Relaxed structures: Cu on CdZnTe2(001)

The contact is strained to fit the semiconductor's face, in one or more orientations, and the learned potential PET-MAD chose the terminations. DFT then relaxed each cell, with the semiconductor's middle held.

A periodic cell with two interfaces (Cd20Cu128Te45Zn20), relaxed in r2SCAN:
213
Lattice="4.4678 8.9355 0 -8.9355 4.4678 0 -0.5914 2.8645 42.43" pbc="T T T"
Te -6.702 4.468 0
Te -2.234 4.468 0
Te 2.234 4.468 0
Te -2.234 8.935 0
Te 2.234 8.935 0
Cd -2.234 2.234 1.724
Cd -6.702 6.702 1.724
Cd -2.234 6.702 1.724
Cd 2.234 6.702 1.724
Cd -2.234 11.169 1.724
Te 0 2.234 3.447
Te -4.468 6.702 3.447
Te 0 6.702 3.447
Te -4.468 11.169 3.447
Te 0 11.169 3.447
Zn -4.468 4.468 4.912
Zn 0 4.468 4.912
Zn -4.468 8.935 4.912
Zn 0 8.935 4.912
Zn -4.468 13.403 4.912
Te -6.702 4.468 6.376
Te -2.234 4.468 6.376
Te -6.702 8.936 6.376
Te -2.234 8.935 6.376
Te 2.234 8.935 6.376
Cd -2.272 2.23 8.098
Cd -6.658 6.706 8.101
Cd -2.206 6.712 8.087
Cd 2.231 6.702 8.136
Cd -2.242 11.16 8.091
Te -0.002 2.236 9.756
Te -4.418 6.712 9.827
Te -0.031 11.128 9.843
Te -0.027 6.71 9.871
Te -4.439 11.154 9.851
Zn -4.474 4.454 11.246
Zn -4.317 13.427 11.238
Zn -0.131 4.434 11.265
Zn -4.559 8.918 11.336
Zn 0.107 8.927 11.378
Te -6.625 4.94 12.742
Te 2.433 8.885 12.742
Te -6.851 8.975 12.703
Te -2.319 4.009 12.782
Te -2.258 8.972 12.883
Cu 2.744 10.66 14.746
Cu -7.321 7.345 14.783
Cu -3.923 2.908 14.918
Cu -0.637 3.995 14.899
Cu -2.857 5.201 14.945
Cu -5.137 6.143 14.913
Cu -1.668 7.353 14.885
Cu -3.988 8.354 14.915
Cu -0.624 9.657 14.93
Cu -2.938 10.645 14.866
Cu -5.151 11.831 14.904
Cu -3.928 14.013 14.88
Cu 0.533 6.19 14.955
Cu 1.53 8.431 15.023
Cu -6.161 9.593 15.01
Cu -1.729 12.784 14.956
Cu -0.056 2.297 16.628
Cu -2.268 3.412 16.711
Cu -4.525 4.531 16.727
Cu 1.042 4.504 16.717
Cu -6.784 5.649 16.713
Cu -1.167 5.68 16.715
Cu -3.421 6.762 16.717
Cu -5.649 7.853 16.708
Cu -0.076 7.9 16.734
Cu -2.307 9.005 16.734
Cu 3.304 9.038 16.703
Cu -4.533 10.114 16.714
Cu 1.057 10.157 16.709
Cu -1.181 11.239 16.731
Cu -3.439 12.32 16.696
Cu 2.172 6.774 16.769
Cu -0.616 3.973 18.528
Cu -2.844 5.091 18.527
Cu -7.328 7.315 18.537
Cu -1.741 7.337 18.542
Cu -3.974 8.439 18.541
Cu 1.621 8.46 18.532
Cu -6.213 9.547 18.528
Cu -0.622 9.571 18.543
Cu -2.861 10.673 18.539
Cu 2.74 10.685 18.524
Cu -1.747 12.912 18.526
Cu -3.972 14.026 18.527
Cu -5.095 6.203 18.553
Cu 0.495 6.21 18.559
Cu -5.09 11.802 18.555
Cu 0.507 11.802 18.555
Cu -0.061 2.294 20.338
Cu -4.526 4.538 20.349
Cu -1.18 5.649 20.348
Cu -3.41 6.768 20.345
Cu -0.062 7.893 20.343
Cu -4.535 10.117 20.341
Cu 1.062 10.121 20.349
Cu -1.179 11.24 20.344
Cu -2.288 3.421 20.357
Cu 1.054 4.532 20.358
Cu -6.759 5.644 20.364
Cu 2.172 6.768 20.353
Cu -5.649 7.886 20.351
Cu -2.295 9.009 20.366
Cu 3.29 9.005 20.356
Cu -3.41 12.357 20.351
Cu -7.321 7.324 22.14
Cu -1.734 7.333 22.146
Cu 1.609 8.438 22.148
Cu -2.85 10.687 22.146
Cu 0.501 11.792 22.148
Cu -0.622 3.969 22.159
Cu -2.851 5.096 22.154
Cu -5.075 6.217 22.164
Cu 0.49 6.214 22.154
Cu -3.965 8.447 22.154
Cu -6.206 9.566 22.158
Cu -0.615 9.567 22.168
Cu 2.731 10.675 22.154
Cu -5.085 11.794 22.154
Cu -1.724 12.908 22.158
Cu -3.965 14.023 22.163
Cu -0.058 2.292 23.961
Cu -2.3 3.399 23.973
Cu -4.511 4.534 23.956
Cu 1.049 4.528 23.958
Cu -6.745 5.657 23.959
Cu -1.186 5.652 23.953
Cu -3.396 6.789 23.978
Cu 2.157 6.768 23.968
Cu -5.641 7.894 23.959
Cu -0.071 7.891 23.981
Cu -2.289 9.016 23.971
Cu 3.282 8.993 23.951
Cu -4.514 10.127 23.951
Cu 1.06 10.109 23.979
Cu -1.161 11.236 23.982
Cu -3.39 12.356 23.974
Cu -5.082 11.794 25.733
Cu -0.634 3.951 25.777
Cu -2.845 5.093 25.775
Cu -5.057 6.235 25.777
Cu 0.46 6.194 25.781
Cu -7.313 7.327 25.755
Cu -1.726 7.359 25.802
Cu 1.576 8.441 25.8
Cu -3.977 8.489 25.809
Cu -6.2 9.55 25.769
Cu 2.756 10.635 25.811
Cu -2.803 10.683 25.797
Cu 0.5 11.764 25.798
Cu -1.685 12.932 25.786
Cu -3.961 14.04 25.773
Cu -0.614 9.56 25.875
Cu -6.76 11.131 27.467
Cu -3.398 12.459 27.469
Cu -2.179 3.392 27.569
Cu -4.466 4.524 27.568
Cu -6.655 5.674 27.566
Cu -1.222 5.66 27.567
Cu -8.965 6.672 27.624
Cu -3.508 6.793 27.569
Cu -5.654 7.984 27.616
Cu -7.972 8.978 27.563
Cu -2.292 9.004 27.637
Cu 1.067 10.121 27.634
Cu -4.49 10.202 27.602
Cu -5.664 13.394 27.605
Cu -0.039 7.862 27.75
Cu -1.184 11.26 27.743
Te -7.3 7.334 29.604
Te -2.129 7.184 29.661
Te 1.83 7.732 29.702
Te -3.039 11.4 29.708
Te 0.917 11.936 29.665
Cd -7.261 9.78 31.236
Cd -2.842 13.816 31.235
Cd -2.82 5.086 31.468
Cd -2.785 9.257 31.52
Cd 1.615 9.879 31.522
Te -5.122 5.11 33.093
Te -0.52 5.086 33.091
Te -5.098 9.536 33.1
Te -5.011 14.064 33.099
Te -0.587 9.565 33.228
Zn -0.57 2.872 34.59
Zn -5.08 7.325 34.591
Zn -0.583 7.287 34.608
Zn -5.059 11.8 34.562
Zn -0.6 11.844 34.608
Te -7.293 7.332 36.054
Te -2.825 7.332 36.054
Te 1.643 7.332 36.054
Te -2.825 11.8 36.054
Te 1.643 11.8 36.054
Cd -2.825 5.098 37.777
Cd -7.293 9.566 37.777
Cd -2.825 9.566 37.777
Cd 1.643 9.566 37.777
Cd -2.825 14.034 37.777
Te -5.059 5.098 39.501
Te -0.591 5.098 39.501
Te -5.059 9.566 39.501
Te -0.591 9.566 39.501
Te -5.059 14.034 39.501
Zn -0.591 2.864 40.965
Zn -5.059 7.332 40.965
Zn -0.591 7.332 40.965
Zn -5.059 11.8 40.965
Zn -0.591 11.8 40.965

A periodic cell with two interfaces (Cd16Cu92Te36Zn16), relaxed in r2SCAN:
160
Lattice="8.9355 0 0 0 8.9355 0 -1.3808 2.4063 40.7437" pbc="T T T"
Te 2.234 0 0
Te 6.702 0 0
Te 2.234 4.468 0
Te 6.702 4.468 0
Cd 2.234 2.234 1.724
Cd 6.702 2.234 1.724
Cd 2.234 6.702 1.724
Cd 6.702 6.702 1.724
Te 0 2.234 3.447
Te 4.468 2.234 3.447
Te 0 6.702 3.447
Te 4.468 6.702 3.447
Zn 0 4.468 4.912
Zn 4.468 4.468 4.912
Zn 0 8.936 4.912
Zn 4.468 8.936 4.912
Te 2.234 4.468 6.376
Te 6.702 4.468 6.376
Te 2.234 8.936 6.376
Te 6.702 8.935 6.376
Cd 2.243 2.234 8.099
Cd 6.711 2.234 8.062
Cd 2.242 6.701 8.138
Cd 6.711 6.701 8.105
Te 4.506 2.151 9.787
Te -0.02 2.309 9.788
Te 4.503 6.63 9.869
Te -0.017 6.761 9.872
Zn 4.401 4.344 11.278
Zn -0.191 4.519 11.316
Zn 4.683 8.873 11.312
Zn 0.09 9.049 11.277
Te 2.103 4.248 12.681
Te 2.393 9.137 12.674
Te 6.55 4.289 12.898
Te 6.877 9.109 12.895
Cu 2.245 6.694 13.367
Cu 6.713 2.23 14.788
Cu 3.259 1.516 14.988
Cu 1.219 2.942 14.994
Cu 4.638 3.592 15.025
Cu 6.004 5.704 15.011
Cu 7.419 7.697 15.013
Cu -0.155 9.804 15.032
Cu 8.09 4.306 15.07
Cu 2.605 5.001 15.117
Cu 0.514 6.347 15.134
Cu 3.968 7.045 15.137
Cu 1.878 8.394 15.11
Cu 5.326 9.089 15.061
Cu 1.539 1.221 16.85
Cu 4.995 1.893 16.794
Cu -0.516 2.57 16.8
Cu 2.943 3.236 16.847
Cu 6.363 3.919 16.841
Cu 7.051 9.477 16.835
Cu 0.856 4.616 16.885
Cu 4.327 5.308 16.87
Cu 7.722 6.017 16.867
Cu 2.24 6.697 16.916
Cu 5.697 7.382 16.865
Cu 0.163 8.084 16.869
Cu 3.629 8.781 16.88
Cu 3.276 1.547 18.687
Cu 6.708 2.228 18.659
Cu 1.206 2.912 18.686
Cu 4.652 3.591 18.692
Cu 8.075 4.287 18.681
Cu 2.59 4.967 18.68
Cu 6.023 5.655 18.689
Cu 0.514 6.35 18.705
Cu 3.971 7.045 18.7
Cu 7.398 7.744 18.686
Cu 1.895 8.426 18.68
Cu 5.342 9.112 18.674
Cu -0.171 9.801 18.687
Cu 4.996 1.883 20.5
Cu -0.518 2.571 20.494
Cu 2.93 3.256 20.52
Cu 6.362 3.941 20.525
Cu 0.865 4.631 20.514
Cu 4.31 5.318 20.514
Cu 7.734 6.013 20.511
Cu 2.245 6.7 20.493
Cu 5.684 7.39 20.496
Cu 0.175 8.078 20.51
Cu 3.62 8.764 20.52
Cu 7.049 9.452 20.528
Cu 1.555 10.134 20.515
Cu 3.286 1.537 22.342
Cu 6.704 2.223 22.349
Cu 1.2 2.907 22.332
Cu 4.645 3.597 22.345
Cu 8.08 4.29 22.315
Cu 2.587 4.986 22.314
Cu 6.022 5.671 22.342
Cu 0.526 6.364 22.331
Cu 3.967 7.046 22.33
Cu 7.385 7.734 22.342
Cu 1.899 8.416 22.331
Cu 5.334 9.1 22.345
Cu -0.169 9.789 22.334
Cu -0.528 2.561 24.146
Cu 2.911 3.268 24.141
Cu 0.866 4.635 24.126
Cu 7.745 6.003 24.147
Cu 2.256 6.712 24.136
Cu 4.999 1.869 24.18
Cu 6.369 3.932 24.16
Cu 4.297 5.341 24.159
Cu 5.67 7.399 24.176
Cu 0.155 8.089 24.161
Cu 3.628 8.746 24.205
Cu 7.035 9.456 24.21
Cu 1.574 10.116 24.157
Cu 1.262 2.924 25.938
Cu 4.591 3.672 25.913
Cu -0.819 4.263 25.944
Cu 2.548 5.014 25.943
Cu 6.068 5.6 25.924
Cu 0.465 6.343 25.931
Cu 7.412 7.744 26.003
Cu 1.888 8.41 25.964
Cu -0.16 9.793 25.959
Cu 3.252 10.459 25.994
Cu 6.672 2.254 26.117
Cu 3.99 7.018 26.105
Cu 5.328 9.101 26.058
Te 4.728 2.244 28.046
Te -0.12 2.488 28.053
Te 1.827 6.772 28.056
Te 5.915 7.044 28.051
Cd 0.851 9.098 29.47
Cd 5.31 4.647 29.559
Cd 0.843 4.641 29.737
Cd 5.321 9.107 29.939
Te 3.122 4.622 31.421
Te 7.506 4.657 31.421
Te 2.982 9.11 31.445
Te 7.659 9.106 31.448
Zn 3.089 2.405 32.907
Zn 7.563 2.422 32.895
Zn 3.078 6.859 32.893
Zn 7.552 6.874 32.907
Te 0.853 2.406 34.367
Te 5.321 2.406 34.367
Te 0.853 6.874 34.367
Te 5.321 6.874 34.367
Cd 0.853 4.64 36.091
Cd 5.321 4.64 36.091
Cd 0.853 9.108 36.091
Cd 5.321 9.108 36.091
Te 3.087 4.64 37.815
Te 7.555 4.64 37.815
Te 3.087 9.108 37.815
Te 7.555 9.108 37.815
Zn 3.087 2.406 39.279
Zn 7.555 2.406 39.279
Zn 3.087 6.874 39.279
Zn 7.555 6.874 39.279

A periodic cell with two interfaces (Cd16Cu105Te36Zn16), relaxed in r2SCAN:
173
Lattice="8.9355 0 0 0 8.9355 0 -2.5966 2.7141 42.4675" pbc="T T T"
Te 2.234 0 0
Te 6.702 0 0
Te 2.234 4.468 0
Te 6.702 4.468 0
Cd 2.234 2.234 1.724
Cd 6.702 2.234 1.724
Cd 2.234 6.702 1.724
Cd 6.702 6.702 1.724
Te 0 2.234 3.447
Te 4.468 2.234 3.447
Te 0 6.702 3.447
Te 4.468 6.702 3.447
Zn 0 4.468 4.912
Zn 4.468 4.468 4.912
Zn 0 8.936 4.912
Zn 4.468 8.936 4.912
Te 2.234 4.468 6.376
Te 6.702 4.468 6.376
Te 2.234 8.936 6.376
Te 6.702 8.935 6.376
Cd 2.221 2.238 8.096
Cd 6.704 2.23 8.099
Cd 2.226 6.704 8.089
Cd 6.707 6.699 8.087
Te -0.005 2.233 9.832
Te 4.459 2.219 9.815
Te -0.005 6.691 9.813
Te 4.466 6.694 9.794
Zn -0.081 4.471 11.304
Zn 4.405 4.459 11.259
Zn 0.066 8.916 11.281
Zn 4.522 8.914 11.276
Te 2.171 4.214 12.73
Te 6.601 4.807 12.739
Te 2.294 8.57 12.731
Te 6.762 9.21 12.721
Cu 6.633 1.676 14.93
Cu 2.48 2.858 14.944
Cu 1.272 7.044 14.901
Cu 4.255 1.074 15.005
Cu 4.867 3.451 14.96
Cu 0.688 4.66 14.975
Cu 3.066 5.261 14.978
Cu 5.444 5.838 14.974
Cu 7.823 6.424 14.952
Cu 3.654 7.63 14.985
Cu 6.037 8.196 14.984
Cu -0.515 8.809 14.97
Cu 1.86 9.454 15.046
Cu 0.088 2.27 15.05
Cu 7.258 4.019 15.051
Cu 3.832 2.44 17.022
Cu 4.424 4.818 17.039
Cu 0.259 6.021 17.001
Cu 2.631 6.603 17.044
Cu 5.023 7.199 17.022
Cu -0.939 1.24 17.057
Cu 1.463 1.845 17.081
Cu 6.216 3.01 17.063
Cu -0.336 3.64 17.081
Cu 2.044 4.219 17.081
Cu 6.806 5.418 17.09
Cu 7.402 7.785 17.061
Cu 0.844 8.393 17.055
Cu 3.24 8.984 17.093
Cu 5.62 9.578 17.066
Cu 5.198 2.021 19.147
Cu 3.423 3.804 19.133
Cu 5.795 4.402 19.137
Cu -0.75 5.015 19.146
Cu 1.621 5.603 19.132
Cu 4.011 6.196 19.131
Cu -0.16 7.38 19.142
Cu 2.223 7.976 19.139
Cu 4.612 8.568 19.149
Cu 6.996 9.174 19.145
Cu 0.436 9.773 19.147
Cu 2.833 1.432 19.154
Cu 7.593 2.617 19.155
Cu 1.029 3.211 19.161
Cu 6.389 6.794 19.154
Cu 6.567 1.599 21.242
Cu 2.398 2.788 21.241
Cu 4.779 3.383 21.24
Cu 7.163 3.984 21.232
Cu 0.608 4.577 21.236
Cu 2.992 5.169 21.212
Cu 5.372 5.767 21.24
Cu 1.203 6.959 21.239
Cu 3.588 7.552 21.243
Cu 5.971 8.153 21.244
Cu -0.58 8.746 21.238
Cu 1.803 9.34 21.222
Cu 4.187 9.932 21.249
Cu 0.011 2.193 21.265
Cu -1.182 6.366 21.254
Cu 1.385 1.766 23.329
Cu 3.762 2.365 23.334
Cu 6.143 2.976 23.33
Cu -0.407 3.57 23.345
Cu 1.978 4.162 23.323
Cu 4.36 4.752 23.327
Cu 6.739 5.349 23.344
Cu 0.187 5.941 23.336
Cu 2.57 6.529 23.317
Cu 4.957 7.141 23.345
Cu 7.333 7.743 23.341
Cu 0.793 8.332 23.329
Cu 3.167 8.922 23.333
Cu -1.01 10.109 23.344
Cu 5.558 9.519 23.35
Cu 5.169 1.979 25.428
Cu -1.398 2.578 25.397
Cu 1.001 3.163 25.413
Cu 3.375 3.756 25.409
Cu -0.804 4.966 25.445
Cu 1.578 5.543 25.432
Cu 3.969 6.144 25.394
Cu 6.358 6.752 25.437
Cu -0.202 7.34 25.399
Cu 2.188 7.916 25.412
Cu 4.564 8.537 25.443
Cu 0.384 9.719 25.417
Cu 2.783 10.313 25.426
Cu 5.746 4.361 25.455
Cu 6.939 9.125 25.492
Cu 1.767 9.295 27.449
Cu 0.001 2.138 27.457
Cu 2.339 2.757 27.512
Cu 4.756 3.35 27.519
Cu 7.119 3.964 27.488
Cu 0.57 4.529 27.516
Cu 2.959 5.127 27.46
Cu 5.339 5.732 27.492
Cu -1.222 6.338 27.534
Cu 1.189 6.897 27.49
Cu 3.526 7.523 27.484
Cu -0.619 8.707 27.519
Cu 4.155 9.904 27.526
Cu 6.539 10.508 27.539
Cu 5.936 8.127 27.57
Te -0.946 2.82 29.728
Te 4.63 7.084 29.744
Te 0.015 7.275 29.74
Te 3.617 2.593 29.753
Cd 4.12 4.842 31.415
Cd -0.369 5.023 31.436
Cd 4.124 9.307 31.444
Cd -0.36 9.537 31.418
Te 1.877 4.948 33.152
Te 6.335 4.944 33.179
Te 1.871 9.416 33.161
Te 6.351 9.417 33.175
Zn 1.875 2.715 34.627
Zn 6.341 2.712 34.638
Zn 1.866 7.181 34.628
Zn 6.336 7.182 34.635
Te -0.363 2.714 36.091
Te 4.105 2.714 36.091
Te -0.363 7.182 36.091
Te 4.105 7.182 36.091
Cd -0.363 4.948 37.815
Cd 4.105 4.948 37.815
Cd -0.363 9.416 37.815
Cd 4.105 9.416 37.815
Te 1.871 4.948 39.538
Te 6.339 4.948 39.538
Te 1.871 9.416 39.538
Te 6.339 9.416 39.538
Zn 1.871 2.714 41.003
Zn 6.339 2.714 41.003
Zn 1.871 7.182 41.003
Zn 6.339 7.182 41.003

A periodic cell with two interfaces (Cd17Cu86Te36Zn15), relaxed in r2SCAN:
154
Lattice="4.4678 4.4678 0 -8.9355 8.9355 0 -1.7017 5.6601 39.9647" pbc="T T T"
Te -2.234 4.468 0
Te 2.234 4.468 0
Te -6.702 8.935 0
Te -2.234 8.935 0
Cd -2.234 6.702 1.724
Cd 2.234 6.702 1.724
Cd -6.702 11.169 1.724
Cd -2.234 11.169 1.724
Te 0 2.234 3.447
Te -4.468 6.702 3.447
Te 0 6.702 3.447
Te -4.468 11.169 3.447
Zn 0 4.468 4.912
Zn -4.468 8.935 4.912
Zn 0 8.935 4.912
Zn -4.468 13.403 4.912
Te -2.234 4.468 6.376
Te 2.234 4.468 6.376
Te -6.702 8.935 6.376
Te -2.234 8.935 6.376
Cd -2.17 6.687 8.081
Cd 2.348 6.688 8.144
Cd -6.883 11.158 8.129
Cd -2.221 11.176 8.053
Te -4.437 6.781 9.747
Te -4.485 11.156 9.691
Te 0.026 6.781 9.843
Te -0.034 2.383 9.987
Zn -4.477 13.421 11.049
Zn -4.26 8.997 11.182
Zn -0.014 9.058 11.151
Cd 0.026 5.505 12.42
Te -6.602 8.819 12.536
Te -2.227 8.995 12.839
Te -6.377 12.963 12.938
Te -2.717 4.444 13.12
Cu 2.004 6.427 14.022
Cu -1.6 6.758 14.05
Cu -4.508 9.81 13.986
Cu -7.872 10.57 14.02
Cu -3.983 12.323 14.037
Cu 0.407 7.849 15.241
Cu -6.445 8.845 15.24
Cu -2.466 10.778 15.203
Cu -0.493 2.956 15.328
Cu 0.037 5.403 15.283
Cu -3.575 5.829 15.263
Cu -3.025 8.319 15.324
Cu -5.92 11.41 15.268
Cu -5.403 13.916 15.274
Cu -2 4.406 16.533
Cu -1.507 6.866 16.549
Cu -5.009 7.358 16.515
Cu -4.492 9.866 16.524
Cu -7.908 10.383 16.533
Cu -3.941 12.343 16.537
Cu -7.426 12.859 16.539
Cu 1.996 6.406 16.564
Cu -1.021 9.346 16.564
Cu -0.478 2.93 17.842
Cu 0.007 5.391 17.811
Cu -3.513 5.89 17.79
Cu 0.485 7.881 17.82
Cu -3.021 8.373 17.826
Cu -6.454 8.881 17.82
Cu -2.496 10.846 17.808
Cu -5.945 11.369 17.827
Cu -5.431 13.838 17.827
Cu -1.992 4.414 19.064
Cu 2.002 6.388 19.097
Cu -1.503 6.888 19.067
Cu -4.994 7.387 19.101
Cu -1.023 9.375 19.108
Cu -4.481 9.878 19.108
Cu -7.933 10.368 19.115
Cu -3.96 12.348 19.101
Cu -7.424 12.849 19.097
Cu 0.012 5.405 20.345
Cu -3.494 5.906 20.33
Cu 0.496 7.886 20.352
Cu -2.998 8.388 20.372
Cu -6.461 8.881 20.403
Cu -2.501 10.875 20.404
Cu -5.949 11.368 20.405
Cu -9.423 11.85 20.377
Cu -5.444 13.833 20.407
Cu -1.987 4.413 21.573
Cu 1.99 6.386 21.649
Cu -1.491 6.907 21.582
Cu -0.996 9.396 21.64
Cu -7.448 12.845 21.642
Cu -4.967 7.408 21.653
Cu -4.476 9.889 21.686
Cu -7.935 10.363 21.69
Cu -3.971 12.363 21.704
Cu -0.027 5.403 22.867
Cu -3.444 5.929 22.859
Cu 0.502 7.902 22.877
Cu -2.961 8.431 22.918
Cu -9.446 11.841 22.919
Cu -6.447 8.896 22.999
Cu -2.45 10.895 22.99
Cu -5.963 11.372 22.99
Cu -5.488 13.837 22.999
Cu -1.462 6.968 24.107
Cu 2.47 8.846 24.102
Cu 1.899 6.414 24.19
Cu -4.908 7.424 24.217
Cu -0.902 9.397 24.178
Cu -4.419 9.907 24.239
Cu -7.49 12.857 24.209
Cu -3.52 14.84 24.24
Cu -3.97 12.376 24.306
Cu -0.208 5.408 25.379
Cu -3.256 5.941 25.367
Cu -2.872 8.423 25.445
Cu -5.059 16.335 25.445
Cu 0.498 7.913 25.523
Cu -6.017 11.372 25.51
Cu -1.922 13.381 25.508
Cu -2.295 10.887 25.552
Cu -5.639 13.87 25.564
Te -4.237 10.143 27.126
Te -3.683 14.646 27.123
Te -0.256 10.122 27.331
Te -7.66 14.635 27.334
Cd -3.937 7.873 28.915
Cd 0.532 7.913 28.941
Cd -8.4 12.415 28.941
Cd -3.932 12.385 28.923
Te -1.722 7.874 30.651
Te -6.151 12.366 30.679
Te -1.712 12.376 30.673
Te -6.156 16.868 30.66
Zn -1.702 5.669 32.145
Zn -6.169 10.134 32.138
Zn -1.707 10.129 32.117
Zn -6.166 14.607 32.121
Te -3.936 10.128 33.588
Te 0.532 10.128 33.588
Te -8.403 14.596 33.588
Te -3.936 14.596 33.588
Cd -3.936 7.894 35.312
Cd 0.532 7.894 35.312
Cd -8.403 12.362 35.312
Cd -3.936 12.362 35.312
Te -1.702 7.894 37.036
Te -6.17 12.362 37.036
Te -1.702 12.362 37.036
Te -6.17 16.83 37.036
Zn -1.702 5.66 38.5
Zn -6.17 10.128 38.5
Zn -1.702 10.128 38.5
Zn -6.17 14.596 38.5
